Relaxed structures from a DFT study of B substituting for Si at the coincidence interface of Si-terminated CoSi2(111) with two sheets of graphene

They can include metastable forms and reference structures, such as a clean host or a free molecule. Learned potentials proposed many of the starting structures, and made any amorphous part.

A periodic cell (BCo32Si63), relaxed in r2SCAN+rVV10:
96
Lattice="10.6141 0 0 0 10.6141 0 0 0 10.6141" pbc="T T T"
Co 0.011 0.018 0.016
Co 2.674 2.658 0.01
Co 5.306 5.337 0.016
Co 10.563 5.276 0.014
Co 7.944 7.999 0.009
Co 7.739 2.45 0.329
B 6.337 1.046 1.043
Si 1.362 1.338 1.335
Si 4.032 1.287 1.283
Si 9.419 1.35 1.345
Si 4.037 3.929 1.333
Si 1.33 3.986 1.326
Si 6.637 4.132 1.347
Si 1.293 6.617 1.347
Si 3.966 6.652 1.328
Si 6.627 6.686 1.335
Si 9.273 6.661 1.325
Si 1.323 9.296 1.328
Si 3.928 9.252 1.302
Si 6.572 9.36 1.282
Si 9.218 9.359 1.331
Si 9.264 3.975 1.361
Co 7.733 0.338 2.442
Co 5.62 2.447 2.445
Co 2.692 5.269 2.648
Co 10.558 8.021 2.648
Co 2.675 0.013 2.654
Co 0.024 2.677 2.675
Co 7.965 5.352 2.675
Co 5.3 8 2.654
Si 4.036 1.336 3.927
Si 4.058 3.919 3.915
Si 6.624 9.361 3.925
Si 9.202 9.389 3.912
Si 1.332 1.329 3.985
Si 9.262 1.366 3.97
Si 1.334 4.001 4
Si 6.653 3.975 3.972
Si 9.29 4.005 4.003
Si 1.312 6.642 3.951
Si 3.977 6.642 3.973
Si 6.615 6.662 3.984
Si 9.293 6.657 4.001
Si 1.318 9.303 3.973
Si 3.972 9.302 4.004
Si 6.635 1.351 4.129
Co 5.306 0.019 5.334
Co 10.561 0.018 5.271
Co 2.694 2.652 5.267
Co 7.965 2.678 5.348
Co 5.306 5.277 5.273
Co 10.61 5.321 5.319
Co 2.63 7.957 5.295
Co 7.939 8.022 5.266
Si 3.967 1.333 6.649
Si 1.292 1.351 6.613
Si 1.313 3.954 6.639
Si 3.978 3.977 6.639
Si 1.311 6.634 6.633
Si 3.967 6.609 6.605
Si 6.641 6.617 6.616
Si 9.238 6.641 6.637
Si 1.279 9.297 6.605
Si 3.956 9.281 6.618
Si 6.616 9.297 6.648
Si 9.265 9.303 6.64
Si 6.628 1.339 6.683
Si 9.272 1.33 6.659
Si 6.614 3.987 6.657
Si 9.293 4.001 6.656
Co 2.598 0.002 7.923
Co 5.288 7.928 7.925
Co 7.944 0.012 7.998
Co 5.301 2.658 7.997
Co 10.559 2.652 8.018
Co 2.633 5.298 7.956
Co 7.939 5.268 8.017
Co 10.584 7.957 7.954
Si 3.926 1.307 9.248
Si 3.892 9.224 9.217
Si 6.596 9.252 9.249
Si 1.323 1.333 9.293
Si 1.318 3.977 9.299
Si 3.974 4.006 9.299
Si 1.279 6.609 9.292
Si 3.958 6.622 9.279
Si 9.265 6.641 9.299
Si 6.617 6.652 9.291
Si 1.296 9.28 9.277
Si 9.292 9.302 9.298
Si 6.573 1.287 9.356
Si 9.221 1.334 9.357
Si 6.624 3.929 9.359
Si 9.202 3.916 9.384
Co 5.194 10.523 10.516
Co 2.601 7.928 10.612

A periodic cell (BCo32Si63), relaxed in r2SCAN+rVV10:
96
Lattice="10.6141 0 0 0 10.6141 0 0 0 10.6141" pbc="T T T"
Co 10.57 0.002 0.007
Co 2.621 2.64 0.012
Co 5.299 5.275 0.007
Co 7.938 7.936 0.013
Co 2.68 7.998 0.01
Co 5.51 0.209 0.33
B 6.908 1.61 1.041
Si 1.27 1.319 1.333
Si 3.826 1.313 1.344
Si 9.212 1.375 1.28
Si 4.025 3.911 1.329
Si 6.669 3.917 1.281
Si 1.307 3.982 1.323
Si 9.318 4.018 1.3
Si 3.969 6.619 1.323
Si 6.617 6.584 1.333
Si 9.278 6.626 1.325
Si 1.337 6.652 1.344
Si 6.607 9.14 1.344
Si 1.299 9.29 1.321
Si 9.208 9.341 1.329
Si 3.98 9.295 1.359
Co 7.618 0.213 2.439
Co 5.506 2.329 2.444
Co 2.684 5.254 2.644
Co 10.551 8.005 2.645
Co 10.571 2.646 2.651
Co 7.944 5.274 2.651
Co 5.277 7.921 2.674
Co 2.607 10.596 2.672
Si 9.206 1.323 3.921
Si 4.038 3.891 3.911
Si 6.62 3.91 3.925
Si 1.316 6.636 3.946
Si 9.185 9.358 3.912
Si 1.299 1.335 3.981
Si 3.979 1.294 3.971
Si 1.312 3.968 3.97
Si 9.271 3.975 3.999
Si 3.95 6.608 3.999
Si 6.629 6.617 3.982
Si 9.268 6.627 3.97
Si 1.295 9.268 3.997
Si 3.951 9.271 4
Si 6.59 9.295 3.969
Si 6.605 1.313 4.126
Co 10.549 0.01 5.263
Co 2.679 2.643 5.273
Co 7.938 2.64 5.33
Co -0.001 5.316 5.292
Co 5.305 5.254 5.264
Co 2.632 7.951 5.317
Co 7.94 7.998 5.269
Co 5.277 10.595 5.344
Si 1.336 1.306 6.611
Si 9.276 1.332 6.647
Si 1.348 3.982 6.604
Si 3.979 3.969 6.638
Si 6.627 3.983 6.644
Si 9.289 3.987 6.616
Si 1.317 6.634 6.632
Si 4.005 6.635 6.634
Si 6.605 6.653 6.613
Si 9.277 6.67 6.601
Si 1.317 9.325 6.636
Si 9.265 9.295 6.636
Si 3.971 1.336 6.655
Si 6.617 1.318 6.679
Si 3.952 9.267 6.654
Si 6.628 9.289 6.652
Co 0.027 2.657 7.924
Co 7.957 5.347 7.921
Co 2.688 0.01 8.015
Co 7.942 0.001 7.994
Co 5.301 2.648 7.994
Co 2.658 5.316 7.952
Co 5.304 8.004 8.015
Co 10.612 7.978 7.951
Si 9.315 1.347 9.247
Si 6.65 4.019 9.245
Si 9.349 4.057 9.215
Si 1.306 1.332 9.29
Si 1.333 3.988 9.276
Si 3.952 3.976 9.295
Si 3.979 6.627 9.297
Si 6.627 6.626 9.287
Si 1.349 6.67 9.289
Si 9.288 6.65 9.275
Si 1.312 9.295 9.297
Si 9.27 9.27 9.294
Si 4.027 1.323 9.355
Si 6.671 1.376 9.353
Si 6.621 9.34 9.355
Si 4.042 9.36 9.382
Co 8.049 2.753 10.515
Co 0.029 5.346 10.608

A periodic cell (BC84Co36Si71), relaxed in r2SCAN+rVV10 with the first 69 atoms held:
192
Lattice="5.6295 9.7506 0 -11.259 0 0 0 0 20.6422" pbc="T T T"
C -9.938 0.454 15.361
C -2.432 0.453 15.366
C -4.844 0.918 15.366
C -1.091 0.918 15.361
C -7.257 1.382 15.364
C -3.504 1.382 15.369
C -9.669 1.847 15.358
C -5.916 1.847 15.364
C -8.33 2.31 15.364
C -0.823 2.311 15.358
C -3.235 2.775 15.366
C 0.517 2.775 15.361
C -5.648 3.239 15.358
C -1.894 3.239 15.364
C -8.061 3.704 15.366
C -4.308 3.704 15.361
C -6.72 4.168 15.361
C 0.786 4.169 15.366
C -1.627 4.632 15.364
C 2.126 4.632 15.369
C -4.04 5.097 15.358
C -0.287 5.098 15.364
C -6.452 5.561 15.358
C -2.7 5.56 15.364
C -5.112 6.025 15.361
C 2.394 6.025 15.366
C -0.019 6.489 15.358
C 3.735 6.489 15.364
C -2.432 6.954 15.366
C 1.321 6.954 15.361
C -4.844 7.419 15.366
C -1.091 7.419 15.361
C -3.504 7.883 15.369
C 4.002 7.883 15.364
C -5.916 8.348 15.364
C 1.59 8.347 15.358
C -0.823 8.812 15.358
C 2.929 8.811 15.364
C -3.236 9.276 15.366
C 0.517 9.275 15.361
C -1.895 9.74 15.364
C 5.611 9.74 15.358
Si -9.134 0.296 18.769
Si -5.378 0.299 18.769
Si -1.629 0.3 18.769
Si -3.504 3.547 18.769
Si 0.252 3.55 18.769
Si -7.258 3.551 18.769
Si -5.378 6.8 18.769
Si -1.629 6.801 18.769
Si 2.125 6.797 18.769
Co -9.133 2.464 19.424
Co -5.382 2.466 19.424
Co -1.626 2.467 19.424
Co -7.255 5.717 19.424
Co -3.503 5.714 19.424
Co 0.248 5.716 19.424
Co -5.382 8.966 19.424
Co -1.626 8.968 19.424
Co 2.126 8.964 19.424
Si -7.257 1.382 20.189
Si -3.504 1.382 20.186
Si 0.249 1.382 20.189
Si -5.38 4.632 20.189
Si -1.627 4.632 20.189
Si 2.126 4.632 20.186
Si -3.504 7.883 20.186
Si 0.249 7.883 20.189
Si 4.002 7.883 20.189
Si -9.135 2.463 1.068
Si -5.38 2.463 1.07
Si -1.63 2.463 1.07
Si -7.258 5.715 1.068
Si -3.505 5.713 1.065
Si 0.247 5.714 1.068
Si -5.383 8.964 1.066
Si -1.628 8.965 1.066
Si 2.124 8.966 1.07
Co -7.257 1.381 1.849
Co 0.247 1.381 1.848
Co -5.381 4.63 1.848
Co -1.628 4.63 1.849
Co 2.125 4.631 1.846
Co -3.505 7.881 1.841
Co 0.249 7.881 1.848
Co 4 7.882 1.849
Co -3.505 1.38 1.851
Si -9.134 0.296 2.578
Si -5.381 0.297 2.586
Si -1.629 0.298 2.586
Si -7.259 3.549 2.581
Si -3.505 3.547 2.586
Si 0.25 3.548 2.582
Si -5.381 6.798 2.577
Si -1.629 6.798 2.578
Si 2.124 6.796 2.581
Si -7.27 1.374 4.146
Si 0.24 1.373 4.146
Si -5.395 4.62 4.146
Si -1.635 4.62 4.146
Si 2.114 4.62 4.148
Si -3.515 7.871 4.136
Si 0.24 7.868 4.146
Si 3.989 7.868 4.146
Si -3.515 1.37 4.155
Co -9.145 0.289 4.882
Co -5.402 0.281 4.896
Co -1.629 0.281 4.897
Co -7.268 3.536 4.893
Co -3.515 3.548 4.896
Co 0.237 3.536 4.893
Co -5.394 6.786 4.881
Co -1.637 6.786 4.882
Co 2.114 6.787 4.892
Si -5.389 2.453 5.645
Si -1.641 2.452 5.646
Si -3.515 5.712 5.64
Si -5.384 8.95 5.641
Si -1.646 8.95 5.641
Si 2.114 8.956 5.645
Si -9.144 2.452 5.651
Si -7.267 5.705 5.65
Si 0.236 5.705 5.65
Si -9.144 0.28 7.171
Si -5.42 0.27 7.195
Si -1.61 0.268 7.196
Si -7.272 3.538 7.193
Si 0.24 3.538 7.194
Si -3.515 3.568 7.195
Si -5.386 6.79 7.17
Si -1.644 6.788 7.172
Si 2.116 6.781 7.193
Co -9.146 2.441 7.941
Co -5.391 2.451 7.923
Co -1.641 2.45 7.924
Co -7.258 5.707 7.941
Co 0.229 5.708 7.941
Co -3.517 5.819 7.944
Co -5.289 8.893 7.945
Co -1.742 8.893 7.945
Co 2.113 8.953 7.923
B -3.516 7.867 7.975
Si -3.517 1.368 8.543
Si -7.247 1.359 8.573
Si 0.215 1.358 8.568
Si -5.373 4.605 8.567
Si -1.659 4.605 8.573
Si 2.114 4.619 8.593
Si 0.239 7.893 8.566
Si 3.988 7.893 8.573
C -3.779 6.458 11.949
C -2.439 6.923 11.949
C -4.851 7.387 11.949
C -2.171 8.316 11.949
C -4.584 8.78 11.949
C -3.243 9.244 11.949
C -6.191 0.422 11.973
C -2.439 0.423 11.982
C -8.605 0.887 11.965
C -4.851 0.886 11.982
C -7.264 1.351 11.97
C 0.242 1.351 11.979
C -9.676 1.815 11.979
C -2.17 1.816 11.985
C -4.584 2.28 11.985
C -0.831 2.28 11.986
C -6.995 2.745 11.982
C -3.243 2.744 11.982
C -5.656 3.208 11.986
C 1.851 3.208 11.986
C -8.068 3.673 11.986
C -0.562 3.672 11.982
C -2.975 4.137 11.973
C 0.778 4.136 11.986
C -5.388 4.601 11.979
C -1.634 4.601 11.97
C -7.8 5.066 11.987
C -4.047 5.066 11.968
C -6.46 5.53 11.98
C 1.046 5.53 11.987
C -1.366 5.995 11.965
C 2.386 5.994 11.986
C -0.026 6.458 11.98
C -6.191 6.922 11.965
C 2.654 7.387 11.982
C 0.242 7.851 11.979
C 3.995 7.851 11.97
C 1.583 8.316 11.986
C -0.831 8.78 11.967
C 4.263 9.245 11.973
C 1.851 9.708 11.984
C 5.603 9.708 11.968

A periodic cell (BC84Co36Si71), relaxed in r2SCAN+rVV10 with the first 69 atoms held:
192
Lattice="5.6295 9.7506 0 -11.259 0 0 0 0 20.6422" pbc="T T T"
C -9.938 0.454 15.361
C -2.432 0.453 15.366
C -4.844 0.918 15.366
C -1.091 0.918 15.361
C -7.257 1.382 15.364
C -3.504 1.382 15.369
C -9.669 1.847 15.358
C -5.916 1.847 15.364
C -8.33 2.31 15.364
C -0.823 2.311 15.358
C -3.235 2.775 15.366
C 0.517 2.775 15.361
C -5.648 3.239 15.358
C -1.894 3.239 15.364
C -8.061 3.704 15.366
C -4.308 3.704 15.361
C -6.72 4.168 15.361
C 0.786 4.169 15.366
C -1.627 4.632 15.364
C 2.126 4.632 15.369
C -4.04 5.097 15.358
C -0.287 5.098 15.364
C -6.452 5.561 15.358
C -2.7 5.56 15.364
C -5.112 6.025 15.361
C 2.394 6.025 15.366
C -0.019 6.489 15.358
C 3.735 6.489 15.364
C -2.432 6.954 15.366
C 1.321 6.954 15.361
C -4.844 7.419 15.366
C -1.091 7.419 15.361
C -3.504 7.883 15.369
C 4.002 7.883 15.364
C -5.916 8.348 15.364
C 1.59 8.347 15.358
C -0.823 8.812 15.358
C 2.929 8.811 15.364
C -3.236 9.276 15.366
C 0.517 9.275 15.361
C -1.895 9.74 15.364
C 5.611 9.74 15.358
Si -9.134 0.296 18.769
Si -5.378 0.299 18.769
Si -1.629 0.3 18.769
Si -3.504 3.547 18.769
Si 0.252 3.55 18.769
Si -7.258 3.551 18.769
Si -5.378 6.8 18.769
Si -1.629 6.801 18.769
Si 2.125 6.797 18.769
Co -9.133 2.464 19.424
Co -5.382 2.466 19.424
Co -1.626 2.467 19.424
Co -7.255 5.717 19.424
Co -3.503 5.714 19.424
Co 0.248 5.716 19.424
Co -5.382 8.966 19.424
Co -1.626 8.968 19.424
Co 2.126 8.964 19.424
Si -7.257 1.382 20.189
Si -3.504 1.382 20.186
Si 0.249 1.382 20.189
Si -5.38 4.632 20.189
Si -1.627 4.632 20.189
Si 2.126 4.632 20.186
Si -3.504 7.883 20.186
Si 0.249 7.883 20.189
Si 4.002 7.883 20.189
Si -9.135 2.463 1.068
Si -5.382 2.464 1.068
Si -1.628 2.463 1.065
Si -7.258 5.716 1.069
Si -3.506 5.714 1.065
Si 0.248 5.715 1.066
Si -5.384 8.963 1.07
Si -1.629 8.964 1.068
Si 2.126 8.962 1.069
Co -7.258 1.381 1.848
Co -3.505 1.379 1.846
Co 0.248 1.379 1.848
Co -5.383 4.631 1.848
Co -1.628 4.631 1.843
Co 2.126 4.631 1.846
Co -3.506 7.882 1.846
Co 0.249 7.882 1.848
Co 4.001 7.881 1.852
Si -9.133 0.298 2.582
Si -5.383 0.298 2.581
Si -1.629 0.297 2.585
Si -7.258 3.546 2.581
Si -3.505 3.547 2.576
Si 0.248 3.548 2.577
Si -5.381 6.798 2.585
Si -1.629 6.797 2.577
Si 2.125 6.797 2.585
Si -7.269 1.37 4.149
Si -3.519 1.37 4.144
Si 0.242 1.37 4.146
Si -5.394 4.617 4.146
Si -1.638 4.621 4.137
Si 2.116 4.617 4.144
Si -3.513 7.874 4.145
Si 0.236 7.874 4.146
Si 3.991 7.87 4.155
Co -9.145 0.286 4.893
Co -5.392 0.287 4.893
Co -1.639 0.297 4.895
Co -7.269 3.537 4.893
Co -3.518 3.535 4.88
Co 0.24 3.536 4.881
Co -5.382 6.782 4.895
Co -1.639 6.79 4.881
Co 2.104 6.782 4.894
Si -1.638 2.462 5.638
Si -7.268 5.706 5.644
Si -3.508 5.699 5.639
Si 0.231 5.7 5.639
Si -5.394 8.953 5.645
Si 2.117 8.953 5.644
Si -9.147 2.454 5.65
Si -5.39 2.455 5.651
Si -1.638 8.952 5.651
Si -9.141 0.288 7.194
Si -5.396 0.289 7.193
Si -1.639 0.317 7.194
Si -7.268 3.53 7.193
Si -3.509 3.539 7.169
Si 0.232 3.539 7.171
Si -5.364 6.77 7.194
Si -1.639 6.78 7.171
Si 2.088 6.77 7.193
Co -9.155 2.457 7.941
Co -5.382 2.457 7.942
Co -1.639 2.567 7.94
Co -3.415 5.643 7.941
Co 0.136 5.644 7.941
Co -7.268 5.703 7.922
Co -1.639 8.941 7.942
Co -5.394 8.951 7.923
Co 2.115 8.951 7.922
B -1.637 4.619 7.975
Si -7.269 1.369 8.601
Si -3.496 1.355 8.565
Si 0.217 1.356 8.566
Si -5.394 4.643 8.566
Si 2.115 4.643 8.564
Si -3.537 7.857 8.565
Si 0.259 7.858 8.565
Si 3.989 7.868 8.55
C -6.279 0.414 11.985
C -2.527 0.415 11.982
C -8.693 0.879 11.984
C -4.939 0.879 11.985
C -7.352 1.344 11.982
C 0.154 1.344 11.984
C -9.764 1.808 11.985
C -2.259 1.808 11.976
C -4.672 2.272 11.982
C -0.919 2.273 11.975
C -7.084 2.737 11.985
C -3.331 2.737 11.973
C -5.744 3.2 11.987
C 1.763 3.201 11.98
C -8.156 3.665 11.984
C -0.65 3.665 11.963
C -3.063 4.13 11.964
C 0.69 4.129 11.971
C -5.475 4.594 11.985
C -1.723 4.594 11.957
C -7.888 5.059 11.986
C -4.135 5.058 11.975
C -6.548 5.523 11.989
C 0.958 5.522 11.974
C -1.454 5.986 11.963
C 2.298 5.987 11.981
C -3.867 6.451 11.976
C -0.114 6.45 11.973
C -6.279 6.915 11.983
C -2.526 6.915 11.973
C -4.939 7.38 11.982
C 2.566 7.38 11.981
C 0.154 7.844 11.983
C 3.907 7.844 11.979
C -2.258 8.309 11.981
C 1.495 8.308 11.987
C -4.672 8.773 11.986
C -0.919 8.773 11.986
C -3.331 9.237 11.984
C 4.176 9.238 11.982
C 1.763 9.701 11.986
C 5.515 9.701 11.988

A periodic cell (BC84Co36Si71), relaxed in r2SCAN+rVV10 with the first 69 atoms held:
192
Lattice="5.6295 9.7506 0 -11.259 0 0 0 0 20.6422" pbc="T T T"
C -9.938 0.454 15.361
C -2.432 0.453 15.366
C -4.844 0.918 15.366
C -1.091 0.918 15.361
C -7.257 1.382 15.364
C -3.504 1.382 15.369
C -9.669 1.847 15.358
C -5.916 1.847 15.364
C -8.33 2.31 15.364
C -0.823 2.311 15.358
C -3.235 2.775 15.366
C 0.517 2.775 15.361
C -5.648 3.239 15.358
C -1.894 3.239 15.364
C -8.061 3.704 15.366
C -4.308 3.704 15.361
C -6.72 4.168 15.361
C 0.786 4.169 15.366
C -1.627 4.632 15.364
C 2.126 4.632 15.369
C -4.04 5.097 15.358
C -0.287 5.098 15.364
C -6.452 5.561 15.358
C -2.7 5.56 15.364
C -5.112 6.025 15.361
C 2.394 6.025 15.366
C -0.019 6.489 15.358
C 3.735 6.489 15.364
C -2.432 6.954 15.366
C 1.321 6.954 15.361
C -4.844 7.419 15.366
C -1.091 7.419 15.361
C -3.504 7.883 15.369
C 4.002 7.883 15.364
C -5.916 8.348 15.364
C 1.59 8.347 15.358
C -0.823 8.812 15.358
C 2.929 8.811 15.364
C -3.236 9.276 15.366
C 0.517 9.275 15.361
C -1.895 9.74 15.364
C 5.611 9.74 15.358
Si -9.134 0.296 18.769
Si -5.378 0.299 18.769
Si -1.629 0.3 18.769
Si -3.504 3.547 18.769
Si 0.252 3.55 18.769
Si -7.258 3.551 18.769
Si -5.378 6.8 18.769
Si -1.629 6.801 18.769
Si 2.125 6.797 18.769
Co -9.133 2.464 19.424
Co -5.382 2.466 19.424
Co -1.626 2.467 19.424
Co -7.255 5.717 19.424
Co -3.503 5.714 19.424
Co 0.248 5.716 19.424
Co -5.382 8.966 19.424
Co -1.626 8.968 19.424
Co 2.126 8.964 19.424
Si -7.257 1.382 20.189
Si -3.504 1.382 20.186
Si 0.249 1.382 20.189
Si -5.38 4.632 20.189
Si -1.627 4.632 20.189
Si 2.126 4.632 20.186
Si -3.504 7.883 20.186
Si 0.249 7.883 20.189
Si 4.002 7.883 20.189
Si -9.135 2.464 1.068
Si -5.382 2.463 1.066
Si -1.629 2.464 1.068
Si -7.259 5.715 1.066
Si -3.505 5.714 1.066
Si 0.247 5.716 1.069
Si -5.382 8.964 1.068
Si -1.627 8.963 1.07
Si 2.122 8.963 1.07
Co -7.258 1.38 1.848
Co -3.505 1.38 1.847
Co 0.248 1.381 1.848
Co -5.381 4.631 1.844
Co -1.627 4.631 1.848
Co 2.123 4.631 1.847
Co -3.504 7.882 1.846
Co 4 7.882 1.849
Co 0.248 7.881 1.852
Si -9.136 0.298 2.582
Si -5.382 0.297 2.586
Si -1.627 0.298 2.582
Si -7.258 3.548 2.577
Si -3.506 3.548 2.578
Si 0.248 3.546 2.582
Si -5.381 6.797 2.578
Si -1.628 6.798 2.586
Si 2.124 6.798 2.586
Si -7.272 1.37 4.146
Si -3.511 1.371 4.145
Si 0.237 1.37 4.149
Si -5.392 4.621 4.138
Si -1.637 4.618 4.146
Si 2.111 4.618 4.145
Si -3.517 7.875 4.145
Si 3.993 7.874 4.146
Si 0.238 7.871 4.156
Co -9.145 0.287 4.893
Co -5.392 0.299 4.896
Co -1.64 0.286 4.894
Co -7.271 3.536 4.881
Co -3.513 3.536 4.882
Co 0.237 3.538 4.893
Co -5.392 6.79 4.882
Co -1.649 6.782 4.896
Co 2.124 6.781 4.896
Si -5.392 2.462 5.641
Si -7.261 5.7 5.641
Si -3.522 5.7 5.641
Si 0.237 5.707 5.645
Si -1.636 8.953 5.645
Si 2.112 8.953 5.646
Si -9.144 2.455 5.65
Si -1.641 2.454 5.651
Si -5.391 8.953 5.652
Si -9.149 0.289 7.194
Si -5.393 0.319 7.195
Si -1.636 0.287 7.194
Si -7.264 3.539 7.17
Si -3.521 3.539 7.172
Si 0.237 3.532 7.194
Si -5.392 6.781 7.171
Si -1.667 6.769 7.194
Si 2.143 6.77 7.195
Co -9.136 2.458 7.941
Co -1.649 2.457 7.941
Co -5.394 2.569 7.944
Co -7.166 5.644 7.945
Co -3.618 5.643 7.945
Co 0.237 5.704 7.923
Co -5.392 8.941 7.943
Co -1.638 8.951 7.923
Co 2.111 8.952 7.923
B -5.392 4.617 7.977
Si 0.236 7.869 8.544
Si -7.25 1.355 8.573
Si -3.537 1.356 8.565
Si 0.237 1.369 8.596
Si -1.639 4.643 8.573
Si 2.112 4.644 8.566
Si -3.494 7.859 8.566
Si 3.967 7.859 8.574
C -5.453 4.602 11.95
C -6.257 0.422 11.978
C -2.504 0.423 11.984
C -8.671 0.888 11.983
C -4.917 0.887 11.975
C -7.33 1.352 11.972
C 0.176 1.352 11.994
C -9.742 1.816 11.99
C -2.236 1.817 11.984
C -4.649 2.281 11.963
C -0.896 2.281 11.991
C -7.061 2.746 11.964
C -3.308 2.745 11.969
C -5.721 3.209 11.955
C 1.785 3.209 11.983
C -8.134 3.673 11.969
C -0.627 3.673 11.984
C -3.041 4.138 11.962
C 0.713 4.137 11.984
C -1.7 4.602 11.971
C -7.865 5.067 11.964
C -4.113 5.066 11.954
C -6.525 5.53 11.955
C 0.98 5.53 11.984
C -1.431 5.996 11.977
C 2.321 5.995 11.975
C -3.844 6.459 11.962
C -0.092 6.459 11.987
C -6.257 6.923 11.963
C -2.504 6.924 11.974
C -4.917 7.388 11.968
C 2.588 7.388 11.977
C 0.177 7.852 11.988
C 3.93 7.852 11.971
C -2.236 8.317 11.984
C 1.517 8.317 11.987
C -4.649 8.781 11.983
C -0.896 8.781 11.988
C -3.309 9.245 11.984
C 4.198 9.246 11.983
C 1.786 9.709 11.983
C 5.538 9.709 11.991

A periodic cell (BC84Co36Si71), relaxed in r2SCAN+rVV10 with the first 69 atoms held:
192
Lattice="5.6295 9.7506 0 -11.259 0 0 0 0 20.6422" pbc="T T T"
C -9.938 0.454 15.361
C -2.432 0.453 15.366
C -4.844 0.918 15.366
C -1.091 0.918 15.361
C -7.257 1.382 15.364
C -3.504 1.382 15.369
C -9.669 1.847 15.358
C -5.916 1.847 15.364
C -8.33 2.31 15.364
C -0.823 2.311 15.358
C -3.235 2.775 15.366
C 0.517 2.775 15.361
C -5.648 3.239 15.358
C -1.894 3.239 15.364
C -8.061 3.704 15.366
C -4.308 3.704 15.361
C -6.72 4.168 15.361
C 0.786 4.169 15.366
C -1.627 4.632 15.364
C 2.126 4.632 15.369
C -4.04 5.097 15.358
C -0.287 5.098 15.364
C -6.452 5.561 15.358
C -2.7 5.56 15.364
C -5.112 6.025 15.361
C 2.394 6.025 15.366
C -0.019 6.489 15.358
C 3.735 6.489 15.364
C -2.432 6.954 15.366
C 1.321 6.954 15.361
C -4.844 7.419 15.366
C -1.091 7.419 15.361
C -3.504 7.883 15.369
C 4.002 7.883 15.364
C -5.916 8.348 15.364
C 1.59 8.347 15.358
C -0.823 8.812 15.358
C 2.929 8.811 15.364
C -3.236 9.276 15.366
C 0.517 9.275 15.361
C -1.895 9.74 15.364
C 5.611 9.74 15.358
Si -9.134 0.296 18.769
Si -5.378 0.299 18.769
Si -1.629 0.3 18.769
Si -3.504 3.547 18.769
Si 0.252 3.55 18.769
Si -7.258 3.551 18.769
Si -5.378 6.8 18.769
Si -1.629 6.801 18.769
Si 2.125 6.797 18.769
Co -9.133 2.464 19.424
Co -5.382 2.466 19.424
Co -1.626 2.467 19.424
Co -7.255 5.717 19.424
Co -3.503 5.714 19.424
Co 0.248 5.716 19.424
Co -5.382 8.966 19.424
Co -1.626 8.968 19.424
Co 2.126 8.964 19.424
Si -7.257 1.382 20.189
Si -3.504 1.382 20.186
Si 0.249 1.382 20.189
Si -5.38 4.632 20.189
Si -1.627 4.632 20.189
Si 2.126 4.632 20.186
Si -3.504 7.883 20.186
Si 0.249 7.883 20.189
Si 4.002 7.883 20.189
Si -9.136 2.467 1.063
Si -5.378 2.467 1.063
Si -1.628 2.492 1.058
Si -7.258 5.671 1.08
Si -3.503 5.713 1.066
Si 0.247 5.715 1.066
Si -5.379 8.973 1.058
Si -1.628 8.971 1.063
Si 2.122 8.973 1.057
Co -7.257 1.383 1.844
Co -3.501 1.401 1.847
Co 0.247 1.401 1.849
Co -3.512 7.889 1.84
Co 0.257 7.889 1.842
Co 4.001 7.861 1.823
Co -5.35 4.601 1.901
Co 2.092 4.601 1.902
Co -1.627 4.652 1.858
Si -1.626 0.285 2.473
Si -9.138 0.307 2.567
Si -5.376 0.308 2.566
Si -7.258 3.539 2.582
Si -5.378 6.789 2.571
Si -1.628 6.835 2.571
Si 2.122 6.788 2.571
Si -3.466 3.537 2.665
Si 0.206 3.535 2.666
Si -7.269 1.405 4.142
Si -3.443 1.378 4.144
Si 0.166 1.376 4.144
Si -1.635 4.783 4.095
Si 3.993 7.732 4.121
Si -3.517 7.921 4.139
Si 0.243 7.921 4.139
Si -5.274 4.567 4.202
Si 2 4.567 4.203
Co -1.64 0.131 4.725
Co -9.166 0.356 4.864
Co -5.371 0.358 4.864
Co -7.267 3.565 4.894
Co -5.346 6.731 4.877
Co 2.072 6.73 4.876
Co -1.637 6.879 4.887
Co -0.104 3.448 5.082
Co -3.169 3.45 5.081
B -1.638 2.018 5.344
Si -5.381 8.928 5.584
Si 2.103 8.927 5.584
Si -9.189 2.497 5.655
Si -5.344 2.498 5.655
Si -7.266 5.725 5.666
Si -3.471 5.746 5.687
Si 0.197 5.745 5.686
Si -1.639 9.042 5.651
Si -1.639 0.377 6.981
Si -9.139 0.399 7.166
Si -5.397 0.401 7.165
Co -1.639 2.64 7.247
Si -7.268 3.632 7.205
Si -5.385 6.889 7.176
Si -1.638 6.924 7.192
Si 2.109 6.889 7.176
Si -3.587 3.731 7.295
Si 0.31 3.73 7.294
Co -9.157 2.578 7.94
Co -5.381 2.578 7.939
Co -7.268 5.824 7.943
Co -5.425 9.089 7.862
Co -1.638 9.081 7.942
Co 2.145 9.089 7.862
Co 0.244 5.849 7.984
Co -3.521 5.85 7.986
Si -3.425 1.5 8.376
Si 0.149 1.5 8.377
Si -1.638 4.74 8.498
Si 3.99 7.996 8.534
Si -7.269 1.485 8.601
Si -5.423 4.753 8.627
Si 2.146 4.753 8.623
Si -3.545 8.032 8.582
Si 0.267 8.029 8.584
C -6.222 0.37 11.982
C -2.47 0.371 11.962
C -8.636 0.835 11.981
C -4.883 0.835 11.973
C -7.295 1.3 11.981
C 0.212 1.299 11.968
C -9.707 1.764 11.977
C -2.202 1.764 11.952
C -4.615 2.228 11.972
C -0.861 2.228 11.954
C -7.026 2.693 11.987
C -3.275 2.693 11.958
C -5.687 3.156 11.987
C 1.82 3.156 11.979
C -8.099 3.621 11.989
C -0.593 3.621 11.959
C -3.006 4.086 11.965
C 0.747 4.085 11.974
C -5.418 4.55 11.989
C -1.665 4.55 11.963
C -7.831 5.015 11.992
C -4.077 5.015 11.982
C -6.491 5.479 11.993
C 1.015 5.479 11.985
C -1.397 5.944 11.98
C 2.355 5.943 11.987
C -3.809 6.407 11.985
C -0.057 6.407 11.988
C -6.222 6.871 11.983
C -2.469 6.872 11.985
C -4.882 7.335 11.983
C 2.623 7.336 11.98
C 0.211 7.8 11.99
C 3.964 7.8 11.973
C -2.202 8.265 11.989
C 1.552 8.265 11.982
C -4.615 8.729 11.981
C -0.862 8.729 11.99
C -3.274 9.193 11.983
C 4.233 9.194 11.968
C 1.82 9.657 11.972
C 5.572 9.657 11.975
